Relaxed structures from a DFT study of an O vacancy in amorphous Ga-Zn oxide (Ga:Zn = 2:1)

They can include metastable forms and reference structures, such as a clean host or a free molecule. Learned potentials proposed many of the starting structures, and made any amorphous part.

A periodic cell (Ga48O95Zn24, charge +2), relaxed in r2SCAN:
167
Lattice="12.7882 0 0 0 12.7882 0 0 0 12.7882" pbc="T T T"
O 12.55 1.453 0.105
Zn 7.055 6.783 0.094
O 8.877 6.324 0.232
Ga 2.313 7.638 0.19
Ga 5.281 3.502 0.31
O 5.791 5.351 0.261
Zn 5.052 9.079 0.505
O 1.079 6.315 0.615
O 11.001 12.063 0.672
O 3.547 0.493 0.778
Ga 12.132 2.991 1.029
Ga 12.771 12.586 0.958
O 4.034 7.514 1.061
Zn 12.335 7.87 1.179
O 10.937 9.264 1.187
O 7.861 0.313 1.342
O 6.776 3.054 1.291
Zn 2.315 4.528 1.309
O 1.374 8.898 1.273
Ga 4.147 11.657 1.35
O 3.942 3.307 1.532
O 5.752 10.737 1.478
Zn 9.898 0.614 1.557
Ga 7.488 11.235 1.559
O 10.523 2.508 1.838
O 0.737 3.588 1.978
Ga 9.49 6.436 1.965
Ga 3.711 1.655 2.228
Zn 6.86 4.74 2.207
Ga 6.929 1.571 2.365
O 11.239 6.676 2.389
O 8.759 4.901 2.628
Zn 9.802 9.28 2.73
O 5.327 0.878 2.787
O 2.882 5.622 2.847
Ga 4.244 6.836 2.771
O 0.403 12.493 2.752
O 5.996 6.276 2.921
O 8.534 7.726 2.908
O 8.367 10.546 2.982
Ga 9.527 3.336 3.115
Zn 1.967 8.835 3.129
O 3.479 11.67 3.064
O 10.124 12.677 3.406
O 2.574 1.846 3.648
O 8.031 2.348 3.623
O 3.809 8.43 3.614
Zn 0.896 2.97 3.805
O 0.704 7.465 3.926
Ga 1.874 11.942 3.854
Ga 11.83 0.048 4.011
Ga 7.193 7.182 4.037
Ga 11.684 7.252 4.105
Ga 1.732 5.964 4.235
O 11.036 9.029 4.233
O 1.335 10.23 4.259
Zn 5.3 12.375 4.262
O 12.224 1.792 4.409
Ga 8.835 11.684 4.367
O 7.35 12.763 4.582
O 0.539 4.669 4.75
O 9.976 3.596 4.892
Ga 12.517 9.973 5.035
O 7.779 5.869 5.194
Ga 4.606 8.97 5.167
O 5.264 10.706 5.212
Ga 8.105 1.496 5.29
O 6.102 7.878 5.346
Ga 3.053 1.52 5.425
O 11.039 6.141 5.443
O 1.889 0.053 5.5
O 3.007 6.363 5.499
O 12.131 11.742 5.46
Ga 9.415 5.235 5.59
O 4.797 1.001 5.662
Ga 11.1 2.277 5.742
O 9.74 1.034 6.018
O 9.386 11.017 5.97
Zn 3.483 4.678 6.194
O 2.623 3.03 6.32
Ga 12.429 5.094 6.369
O 12.264 8.811 6.425
Zn 10.28 9.313 6.379
Zn 6.417 6.267 6.594
O 7.334 2.419 6.719
O 3.6 8.917 6.751
O 11.834 3.396 6.961
Ga 5.559 11.132 6.955
Ga 0.756 12.649 7.02
Ga 5.836 1.337 7.145
Zn 2.297 7.214 7.108
O 5.095 5.007 7.213
Ga 10.3 12.293 7.167
O 11.907 0.748 7.361
O 9.047 5.029 7.408
O 1.217 5.468 7.377
O 9.264 7.993 7.398
O 6.637 12.487 7.511
O 3.912 11.598 7.732
O 6.24 9.665 7.816
O 1.084 10.97 7.758
Ga 2.741 10.127 7.924
O 11.074 10.728 7.949
Ga 8.379 3.406 8.001
O 1.904 0.939 8.146
O 11.599 5.887 8.139
Ga 12.633 9.514 8.078
Zn 1.996 2.901 8.159
Ga 7.742 8.684 8.187
Ga 9.925 6.496 8.35
Zn 4.938 8.288 8.332
O 6.71 7.142 8.403
Ga 11.725 2.266 8.545
O 1.476 8.551 8.471
O 4.806 1.647 8.621
O 3.528 6.954 8.736
Ga 3.51 0.305 8.777
O 9.813 2.495 8.766
O 9.334 12.445 8.822
Ga 4.377 5.303 8.868
Ga 0.34 5.292 8.979
Zn 7.353 11.84 9.217
O 0.299 3.443 9.335
O 3.129 4.018 9.308
O 11.428 8.706 9.35
O 7.24 3.742 9.35
O 8.399 9.884 9.498
Ga 10.266 10.233 9.549
O 3.676 9.582 9.595
Zn 7.236 5.665 9.7
Ga 9.18 1.17 9.895
Zn 6.095 2.313 10.025
O 9.087 6.409 10.018
Ga 2.527 8.049 10.01
O 11.953 1.304 10.152
O 7.335 0.811 10.327
O 5.404 5.563 10.37
O 0.808 6.254 10.426
O 3.572 12.408 10.478
Zn 12.498 8.074 10.716
O 6.262 10.885 10.731
Ga 4.425 10.816 10.81
Ga 3.259 3.385 11.018
Ga 0.194 2.453 11.127
O 10.952 10.969 11.068
O 1.988 2.121 11.253
O 1.352 8.735 11.394
Ga 7.613 9.69 11.375
Zn 11.25 0.055 11.454
O 4.926 2.711 11.5
O 3.481 7.475 11.492
Ga 9.756 7.117 11.598
O 9.597 1.057 11.676
O 9.325 8.88 11.696
Zn 2.515 0.398 11.926
Ga 4.462 6.01 11.892
Ga 0.105 5.638 12.029
Zn 7.926 0.197 12.102
O 12.292 3.925 12.142
O 11.537 6.968 12.08
O 3.109 4.769 12.224
O 6.506 8.428 12.197
O 1.098 11.952 12.488
Zn 1.671 10.216 12.577
O 3.742 10.472 12.598
Ga 10.264 10.349 12.677
O 8.343 10.986 12.678

A periodic cell (Ga48O95Zn24, charge +2), relaxed in HSE06:
167
Lattice="12.7882 0 0 0 12.7882 0 0 0 12.7882" pbc="T T T"
O 12.546 1.438 0.094
Zn 7.048 6.796 0.107
O 8.873 6.345 0.234
Ga 2.308 7.615 0.187
Ga 5.257 3.517 0.312
O 5.783 5.363 0.252
Zn 5.051 9.089 0.505
O 1.094 6.279 0.596
O 11 12.069 0.683
O 3.567 0.504 0.775
Ga 12.122 2.975 1.012
Ga 12.769 12.581 0.965
O 4.012 7.549 1.078
Zn 12.31 7.888 1.169
O 10.912 9.277 1.187
O 7.856 0.317 1.347
O 6.749 3.06 1.292
Zn 2.307 4.527 1.318
O 1.353 8.869 1.265
Ga 4.152 11.668 1.35
O 3.936 3.307 1.543
O 5.754 10.751 1.484
Zn 9.896 0.61 1.579
Ga 7.487 11.24 1.565
O 10.52 2.51 1.835
O 0.721 3.573 1.96
Ga 9.485 6.441 1.964
Ga 3.714 1.654 2.232
Zn 6.854 4.736 2.216
Ga 6.921 1.579 2.356
O 11.229 6.692 2.391
O 8.758 4.9 2.609
Zn 9.799 9.276 2.746
O 5.329 0.883 2.793
Ga 4.238 6.844 2.767
O 0.398 12.5 2.755
O 2.882 5.628 2.856
O 5.988 6.281 2.915
O 8.522 7.725 2.9
O 8.373 10.56 2.985
Ga 9.519 3.338 3.103
Zn 1.954 8.819 3.126
O 3.466 11.685 3.052
O 10.129 12.678 3.422
O 2.577 1.85 3.647
O 8.03 2.345 3.614
O 3.794 8.417 3.635
Zn 0.885 2.965 3.787
O 0.704 7.452 3.946
Ga 1.867 11.938 3.851
Ga 11.834 0.048 4.02
Ga 7.186 7.18 4.028
Ga 11.687 7.248 4.106
Ga 1.738 5.958 4.248
O 11.045 9.021 4.239
O 1.32 10.229 4.234
Zn 5.306 12.378 4.271
O 12.217 1.79 4.409
Ga 8.839 11.689 4.375
O 7.359 12.765 4.592
O 0.547 4.661 4.75
O 9.968 3.601 4.877
Ga 12.517 9.972 5.033
O 7.792 5.879 5.182
Ga 4.608 8.967 5.169
O 5.258 10.703 5.217
Ga 8.109 1.501 5.283
O 6.103 7.876 5.335
Ga 3.05 1.517 5.418
O 11.044 6.128 5.435
O 1.884 0.055 5.492
O 3.001 6.343 5.517
O 12.145 11.739 5.455
Ga 9.419 5.233 5.585
O 4.789 0.997 5.666
Ga 11.09 2.286 5.728
O 9.74 1.046 6.019
O 9.404 11.028 5.971
Zn 3.539 4.663 6.168
O 2.652 3.031 6.314
Ga 12.429 5.084 6.358
O 12.267 8.836 6.438
Zn 10.288 9.325 6.409
Zn 6.44 6.276 6.593
O 7.33 2.408 6.714
O 3.612 8.916 6.758
O 11.823 3.393 6.952
Ga 5.556 11.121 6.958
Ga 0.761 12.649 7.018
Ga 5.835 1.324 7.14
Zn 2.297 7.2 7.125
O 5.115 5.016 7.214
Ga 10.299 12.302 7.177
O 11.91 0.741 7.359
O 9.025 5.024 7.396
O 1.184 5.481 7.384
O 9.269 7.996 7.418
O 6.626 12.477 7.509
O 3.915 11.588 7.739
O 6.255 9.66 7.808
O 1.096 10.977 7.763
Ga 2.746 10.121 7.926
Ga 8.372 3.396 7.992
O 11.071 10.739 7.963
O 1.916 0.938 8.132
Zn 2.006 2.902 8.146
O 11.566 5.869 8.143
Ga 12.646 9.536 8.086
Ga 7.75 8.688 8.202
Ga 9.901 6.479 8.349
Zn 4.948 8.288 8.326
O 6.724 7.146 8.404
Ga 11.716 2.259 8.534
O 1.494 8.567 8.482
O 4.816 1.628 8.618
O 3.535 6.954 8.743
Ga 3.513 0.298 8.774
O 9.809 2.498 8.759
O 9.329 12.466 8.815
Ga 4.378 5.3 8.859
Ga 0.303 5.277 8.975
Zn 7.362 11.851 9.212
O 0.294 3.432 9.317
O 7.248 3.73 9.346
O 3.146 4.007 9.302
O 11.467 8.744 9.369
O 8.41 9.887 9.503
O 3.696 9.586 9.601
Ga 10.277 10.233 9.564
Zn 7.245 5.65 9.694
Ga 9.177 1.182 9.894
Zn 6.095 2.306 10.031
O 9.091 6.408 10.027
Ga 2.561 8.069 10.014
O 11.943 1.31 10.144
O 7.342 0.813 10.331
O 5.41 5.557 10.351
O 0.767 6.221 10.429
O 3.566 12.407 10.474
Zn 12.527 8.037 10.703
O 6.267 10.887 10.727
Ga 4.435 10.829 10.812
Ga 3.26 3.37 11.009
Ga 0.191 2.452 11.109
O 10.929 10.994 11.078
O 1.98 2.119 11.249
O 1.374 8.717 11.395
Ga 7.615 9.701 11.379
Zn 11.243 0.077 11.468
O 4.928 2.717 11.503
O 3.485 7.451 11.497
Ga 9.754 7.129 11.602
O 9.593 1.078 11.67
O 9.327 8.891 11.688
Zn 2.513 0.395 11.931
Ga 4.466 5.987 11.863
Ga 0.081 5.624 12.036
Zn 7.934 0.212 12.108
O 12.277 3.91 12.132
O 11.534 6.973 12.088
O 3.136 4.743 12.223
O 6.514 8.444 12.207
O 1.115 11.939 12.523
Zn 1.684 10.2 12.581
O 3.752 10.486 12.596
Ga 10.252 10.364 12.68
O 8.339 10.991 12.687

A periodic cell (Ga48O95Zn24, charge +2), relaxed in r2SCAN:
167
Lattice="12.7882 0 0 0 12.7882 0 0 0 12.7882" pbc="T T T"
Ga 10.437 10.328 0.017
O 12.432 1.617 0.09
Ga 5.714 3.421 0.129
O 8.498 10.161 0.149
O 8.991 6.614 0.205
O 5.981 5.264 0.341
Ga 2.284 7.733 0.287
O 7.135 2.256 0.431
O 0.796 6.545 0.585
O 11.171 11.986 0.558
Zn 7.135 6.805 0.672
O 3.672 0.674 0.8
Ga 0.098 0.037 0.975
Ga 11.883 3.219 1.061
Zn 1.892 4.737 1.091
O 10.918 9.025 1.209
O 3.95 7.296 1.256
Ga 4.303 11.78 1.335
O 8.017 12.75 1.285
Zn 5.302 8.77 1.421
O 1.568 9.069 1.439
Zn 12.595 8.14 1.624
O 5.793 10.664 1.605
Ga 7.573 10.981 1.596
Zn 9.941 0.289 1.689
Ga 9.612 5.845 1.729
O 10.401 2.128 1.764
O 5.106 3.166 1.894
O 0.749 3.421 1.853
O 10.863 4.577 1.919
Ga 7.001 1.367 2.079
Ga 4.018 1.733 2.272
O 8.215 4.723 2.316
Zn 9.223 8.726 2.315
O 7.176 7.874 2.362
Zn 6.302 4.597 2.516
O 5.461 0.524 2.658
Ga 9.431 3.346 2.752
O 2.468 5.533 2.751
O 0.443 12.659 2.767
O 3.336 11.474 2.897
Zn 2.544 9.572 2.979
Ga 3.84 6.7 3.089
O 9.85 7.078 3.078
O 8.434 10.307 3.07
O 7.97 2.216 3.387
O 10.306 12.336 3.444
O 5.414 5.899 3.548
O 0.072 7.37 3.457
O 2.774 1.907 3.595
O 4.036 8.547 3.58
Zn 0.959 2.996 3.696
Ga 1.913 12.131 3.834
Ga 1.24 6.029 4.003
Ga 6.789 7.111 3.982
Ga 11.904 0.061 4.1
O 1.284 10.402 4.163
Ga 11.219 7.365 4.261
O 12.327 1.815 4.397
Ga 8.977 11.444 4.408
Zn 5.6 12.375 4.354
O 9.815 3.619 4.617
O 7.558 12.626 4.618
O 0.359 4.63 4.762
O 10.998 9.092 4.867
Ga 8.248 1.472 5.094
O 7.709 5.997 5.137
O 2.684 6.563 5.104
Ga 12.65 9.908 5.133
Ga 4.64 9.05 5.25
O 5.348 10.753 5.335
Ga 3.21 1.666 5.412
Ga 9.293 5.215 5.415
O 2.015 0.184 5.497
Ga 11.089 2.538 5.487
O 6.064 7.948 5.466
O 4.94 1.064 5.573
O 10.914 6.133 5.581
O 12.18 11.735 5.619
O 9.94 1.101 5.819
Zn 3.193 4.974 6.136
O 9.472 11.077 6.121
O 2.656 3.147 6.287
Ga 12.361 5.152 6.43
O 0.502 8.694 6.389
O 7.459 2.333 6.571
Zn 10.038 9.273 6.622
Zn 6.384 6.355 6.652
Zn 2.094 7.484 6.786
O 3.52 9.006 6.779
O 11.691 3.457 6.912
Ga 10.644 12.388 6.87
Ga 5.986 1.278 7.081
Ga 5.814 11.057 7.074
Ga 0.98 12.767 7.08
O 9.03 4.902 7.229
O 4.788 5.357 7.184
O 1.248 5.629 7.273
O 12.134 0.79 7.395
O 6.802 12.477 7.616
O 9.261 7.926 7.763
O 1.309 11.05 7.823
O 4.157 11.719 7.778
Ga 8.358 3.347 7.928
Ga 0.147 9.573 7.955
O 11.226 10.147 8.038
Ga 3.006 10.336 7.994
O 6.194 9.599 8.099
O 2.08 1.005 8.207
Zn 2.11 2.962 8.162
O 11.646 5.915 8.178
Ga 9.859 6.222 8.297
Zn 4.87 8.225 8.425
O 4.885 1.722 8.475
Ga 11.734 2.325 8.484
O 6.63 7.108 8.485
O 9.77 2.414 8.706
O 3.249 7.141 8.726
Ga 7.786 8.622 8.749
O 10.029 12.431 8.669
Ga 3.68 0.385 8.847
Ga 4.209 5.521 8.923
Ga 0.477 5.439 8.963
O 7.096 3.752 9.136
O 0.353 3.54 9.198
O 0.674 8.448 9.224
O 8.414 10.351 9.265
O 3.11 4.115 9.361
Ga 10.165 10.741 9.446
Zn 7.071 11.754 9.487
Ga 9.191 0.952 9.653
Zn 7.071 5.607 9.732
O 3.438 9.643 9.693
Zn 6.042 2.37 9.915
O 9.071 5.78 9.917
O 7.347 0.861 10.138
O 11.938 1.541 10.195
Ga 2.258 7.955 10.179
O 5.243 5.65 10.468
O 1.111 6.132 10.495
O 3.721 12.494 10.541
O 8.26 8.222 10.657
Zn 12.305 8.73 10.816
O 6.163 10.713 10.938
O 10.983 10.186 11.023
Ga 4.302 10.764 10.97
Ga 0.246 2.736 11.066
Ga 3.288 3.603 11.111
O 9.497 0.304 11.349
O 2.008 2.31 11.322
Ga 9.497 6.948 11.265
O 4.921 2.762 11.429
O 11.327 7.117 11.373
O 3.39 7.486 11.596
Zn 11.311 0.507 11.683
O 1.256 8.811 11.684
Ga 7.242 9.376 11.684
Zn 2.626 0.578 11.937
Ga 12.68 5.935 11.87
Zn 7.861 0.879 12.12
O 12.291 4.131 12.103
Ga 4.574 6.194 12.18
O 3.269 4.782 12.516
O 6.136 8.176 12.518
O 1.182 12.152 12.506
Zn 1.727 10.383 12.68
O 3.703 10.631 12.717

A periodic cell (Ga48O95Zn24, charge +2), relaxed in HSE06:
167
Lattice="12.7882 0 0 0 12.7882 0 0 0 12.7882" pbc="T T T"
Ga 10.451 10.329 0.017
O 12.454 1.606 0.101
O 8.519 10.206 0.099
Ga 5.725 3.451 0.152
O 8.928 6.551 0.184
Ga 2.212 7.7 0.246
O 5.957 5.304 0.328
O 7.113 2.25 0.461
O 0.759 6.527 0.582
O 11.187 11.983 0.562
Zn 7.075 6.909 0.707
O 3.699 0.708 0.803
Zn 4.92 9.064 0.817
Ga 0.098 0.03 0.994
Ga 11.882 3.206 1.06
Zn 1.884 4.762 1.134
O 3.926 7.391 1.176
O 10.93 9.038 1.209
O 8.014 12.731 1.291
O 1.551 9.055 1.42
Ga 4.337 11.857 1.388
O 5.79 10.705 1.55
Ga 7.579 10.942 1.574
Zn 9.937 0.264 1.703
Ga 9.564 5.835 1.724
Zn 12.581 8.127 1.668
O 10.429 2.093 1.791
O 5.086 3.208 1.904
O 0.739 3.437 1.864
O 10.813 4.544 1.855
Ga 7.019 1.338 2.093
Ga 4.024 1.771 2.285
O 8.218 4.688 2.35
O 7.446 7.789 2.4
Zn 9.281 8.697 2.367
Zn 6.319 4.595 2.546
O 5.452 0.536 2.672
Ga 9.45 3.327 2.746
O 2.517 5.63 2.744
O 0.434 12.677 2.785
O 3.302 11.483 2.874
Ga 3.913 6.79 2.967
O 10.005 7.035 3.04
Zn 2.497 9.572 2.978
O 8.457 10.315 3.051
O 7.986 2.188 3.395
O 5.454 5.98 3.473
O 0.141 7.393 3.503
O 10.309 12.331 3.463
O 2.781 1.92 3.602
O 3.924 8.536 3.645
Zn 0.929 3.006 3.707
Ga 1.899 12.136 3.838
Ga 1.317 6.058 4.048
Ga 6.848 7.137 3.971
Ga 11.9 0.058 4.119
O 1.251 10.422 4.152
Ga 11.286 7.326 4.288
O 12.326 1.806 4.427
Ga 8.973 11.439 4.404
Zn 5.606 12.379 4.384
O 9.825 3.61 4.614
O 7.558 12.617 4.626
O 0.392 4.654 4.757
O 11.022 9.053 4.886
Ga 8.248 1.46 5.103
O 7.725 5.994 5.137
Ga 12.65 9.905 5.148
O 2.685 6.541 5.206
Ga 4.63 9.03 5.251
O 5.319 10.746 5.344
Ga 3.204 1.66 5.413
Ga 9.302 5.202 5.412
O 6.08 7.957 5.441
O 2.008 0.184 5.5
Ga 11.076 2.527 5.497
O 4.932 1.061 5.59
O 10.93 6.103 5.595
O 12.171 11.728 5.633
O 9.934 1.091 5.831
Zn 3.235 4.948 6.136
O 9.476 11.065 6.114
O 2.675 3.134 6.299
Ga 12.377 5.126 6.434
O 0.527 8.725 6.414
O 7.457 2.315 6.579
Zn 6.39 6.36 6.633
Zn 10.046 9.261 6.617
Zn 2.087 7.466 6.834
O 3.549 9.006 6.811
O 11.707 3.434 6.913
Ga 10.633 12.377 6.881
Ga 5.982 1.271 7.092
Ga 5.799 11.04 7.075
Ga 0.976 12.768 7.088
O 9.029 4.885 7.222
O 4.812 5.343 7.197
O 1.221 5.596 7.312
O 12.125 0.768 7.415
O 6.787 12.463 7.602
O 9.256 7.918 7.758
O 1.313 11.059 7.839
O 4.16 11.71 7.811
Ga 8.357 3.338 7.929
Ga 0.143 9.594 7.971
Ga 3.003 10.333 7.996
O 6.216 9.599 8.1
O 11.216 10.143 8.051
O 2.078 1.005 8.207
Zn 2.098 2.969 8.164
O 11.621 5.894 8.189
Ga 9.844 6.209 8.294
Zn 4.878 8.219 8.41
O 4.894 1.697 8.496
Ga 11.73 2.311 8.489
O 6.628 7.108 8.474
O 9.771 2.407 8.704
O 3.24 7.137 8.722
Ga 7.793 8.609 8.745
O 10.001 12.418 8.678
Ga 3.667 0.383 8.855
Ga 4.192 5.512 8.913
Ga 0.437 5.422 8.979
O 7.097 3.739 9.132
O 0.339 3.525 9.209
O 0.667 8.459 9.228
O 8.405 10.34 9.346
O 3.111 4.105 9.372
Ga 10.162 10.735 9.459
Zn 7.077 11.775 9.467
Ga 9.202 0.96 9.671
Zn 7.059 5.596 9.713
O 3.431 9.646 9.697
Zn 6.042 2.371 9.929
O 9.057 5.758 9.906
O 7.359 0.867 10.143
O 11.94 1.527 10.197
Ga 2.247 7.954 10.162
O 5.228 5.65 10.445
O 1.069 6.133 10.5
O 8.289 8.197 10.631
O 3.692 12.491 10.553
Zn 12.286 8.695 10.818
O 6.158 10.744 10.918
Ga 4.308 10.781 10.934
O 11 10.192 11.026
Ga 0.244 2.726 11.06
Ga 3.285 3.594 11.118
O 2.006 2.307 11.319
Ga 9.472 6.898 11.275
O 9.503 0.363 11.373
O 4.934 2.797 11.449
O 11.301 7.092 11.383
O 3.37 7.47 11.576
Ga 7.321 9.431 11.601
Zn 11.316 0.517 11.701
O 1.25 8.807 11.674
Ga 12.644 5.908 11.872
Zn 2.618 0.592 11.959
Zn 7.851 0.889 12.131
O 12.284 4.106 12.096
Ga 4.539 6.152 12.139
O 6.186 8.254 12.433
O 3.234 4.783 12.512
O 1.23 12.141 12.574
Zn 1.731 10.365 12.692
O 3.758 10.576 12.727

A periodic cell (Ga48O95Zn24), relaxed in r2SCAN:
167
Lattice="12.7882 0 0 0 12.7882 0 0 0 12.7882" pbc="T T T"
O 8.434 10.741 0.002
O 8.969 6.049 0.089
O 12.513 1.663 0.153
Ga 2.383 7.733 0.234
Ga 5.586 3.602 0.344
O 5.945 5.421 0.26
Zn 5.152 9.099 0.489
O 0.973 6.582 0.611
Zn 7.274 6.852 0.728
O 10.977 12.222 0.664
O 3.508 0.538 0.784
O 6.93 2.453 0.814
Ga 12.467 3.335 0.939
Ga 12.748 12.757 0.932
O 4.122 7.506 1.073
O 11.106 9.343 1.227
O 1.591 9.069 1.295
O 7.878 0.157 1.446
Zn 2.646 4.463 1.355
Ga 4.283 11.761 1.39
O 5.787 10.69 1.515
Ga 9.864 5.623 1.619
Zn 12.546 7.998 1.56
Ga 7.559 11.107 1.574
O 4.321 3.344 1.687
O 10.982 4.081 1.67
Zn 9.829 0.629 1.761
O 1.145 3.442 1.962
Ga 3.771 1.694 2.205
Ga 6.872 1.422 2.394
O 10.828 6.949 2.397
O 8.028 7.652 2.443
Ga 9.649 2.982 2.519
Zn 9.663 8.893 2.527
O 8.692 4.601 2.617
O 5.242 0.554 2.674
O 0.422 12.576 2.724
O 2.774 5.736 2.793
Ga 4.218 6.828 2.806
Zn 2.496 9.413 2.943
O 3.245 11.338 2.859
O 8.396 10.397 3.037
O 5.805 6.028 3.17
Zn 6.901 4.47 3.415
O 10.226 12.458 3.433
O 0.398 7.481 3.641
O 4.012 8.475 3.634
O 2.663 1.787 3.658
O 7.075 2.618 3.783
Zn 0.945 2.946 3.821
Ga 1.833 11.967 3.838
Ga 7.085 7.195 3.908
Ga 11.878 0.016 4.025
Ga 1.542 6.109 4.091
Ga 11.437 7.208 4.121
O 1.297 10.214 4.221
O 10.839 8.996 4.287
O 7.526 0.153 4.387
O 12.191 1.803 4.378
Ga 8.86 11.615 4.356
Zn 5.563 12.456 4.386
O 0.51 4.683 4.682
O 9.584 3.216 4.838
Ga 12.469 9.886 4.941
O 7.682 5.727 5.012
Ga 8.145 1.788 5.158
Ga 4.731 9.016 5.221
O 10.906 5.927 5.338
O 5.353 10.774 5.26
Ga 9.305 4.977 5.417
O 2.796 6.487 5.393
O 6.223 7.912 5.368
O 1.906 0.056 5.491
Ga 3.099 1.51 5.452
O 12.191 11.691 5.452
O 4.845 0.994 5.701
Ga 11.013 2.176 5.721
O 9.659 0.948 6.027
O 9.248 10.998 6.025
Zn 3.23 4.8 6.17
O 2.595 3.03 6.297
Ga 12.395 5.032 6.322
Zn 10.223 9.326 6.34
O 12.236 8.799 6.401
Zn 6.365 6.266 6.551
O 7.336 2.433 6.747
O 3.645 8.962 6.739
O 11.698 3.386 6.888
Ga 5.564 11.139 7.046
Ga 0.714 12.63 6.99
O 4.935 5.092 7.124
Zn 2.263 7.304 7.056
Ga 5.887 1.34 7.188
Ga 10.146 12.289 7.197
O 11.878 0.764 7.337
O 8.995 4.987 7.274
O 1.219 5.425 7.298
O 9.243 7.973 7.355
O 6.636 12.486 7.629
O 3.893 11.602 7.74
O 6.228 9.64 7.837
O 1.074 10.991 7.782
O 11.023 10.775 7.923
Ga 8.35 3.421 8.015
Ga 12.611 9.546 8.044
Ga 2.729 10.118 7.958
O 1.893 0.935 8.122
O 11.607 5.89 8.061
Zn 2.032 2.892 8.178
Ga 9.885 6.425 8.22
Ga 7.742 8.662 8.201
O 6.68 7.125 8.355
Zn 4.91 8.295 8.405
O 1.468 8.577 8.409
Ga 11.691 2.265 8.529
O 4.769 1.671 8.601
O 3.47 6.976 8.698
Ga 3.493 0.309 8.782
O 9.775 2.485 8.761
Ga 4.335 5.341 8.846
Ga 0.371 5.338 8.926
O 9.27 12.431 8.915
O 0.281 3.463 9.247
O 7.182 3.785 9.328
O 3.124 4.038 9.336
O 11.469 8.815 9.359
Zn 7.291 11.85 9.411
O 8.407 9.827 9.526
O 3.643 9.558 9.603
Ga 10.242 10.283 9.554
Zn 7.184 5.703 9.748
Ga 9.079 1.199 9.917
O 9.053 6.346 9.884
Zn 6.003 2.385 10.019
Ga 2.389 7.945 10.018
O 11.949 1.334 10.173
O 1.065 6.323 10.28
O 7.259 0.921 10.406
O 5.348 5.636 10.352
O 3.607 12.403 10.475
Ga 4.433 10.776 10.814
O 6.277 10.76 10.767
Zn 12.329 8.458 10.96
Ga 0.252 2.484 11.074
Ga 3.284 3.508 11.094
O 10.923 11.015 11.097
O 2.053 2.161 11.206
O 1.323 8.85 11.388
Zn 11.105 0.148 11.506
O 4.948 2.862 11.548
Ga 9.73 6.982 11.498
O 3.47 7.521 11.505
Ga 7.682 9.566 11.463
O 9.551 1.298 11.672
O 9.436 8.766 11.663
O 11.536 6.885 11.765
Zn 2.545 0.431 11.903
Ga 0.271 5.857 11.89
O 12.686 4.083 12.016
Ga 4.6 6.138 11.984
O 3.157 4.893 12.307
O 6.606 8.28 12.299
Zn 7.771 1.165 12.38
O 1.058 12.066 12.462
Zn 1.749 10.349 12.566
O 3.808 10.52 12.599
Ga 10.302 10.348 12.729
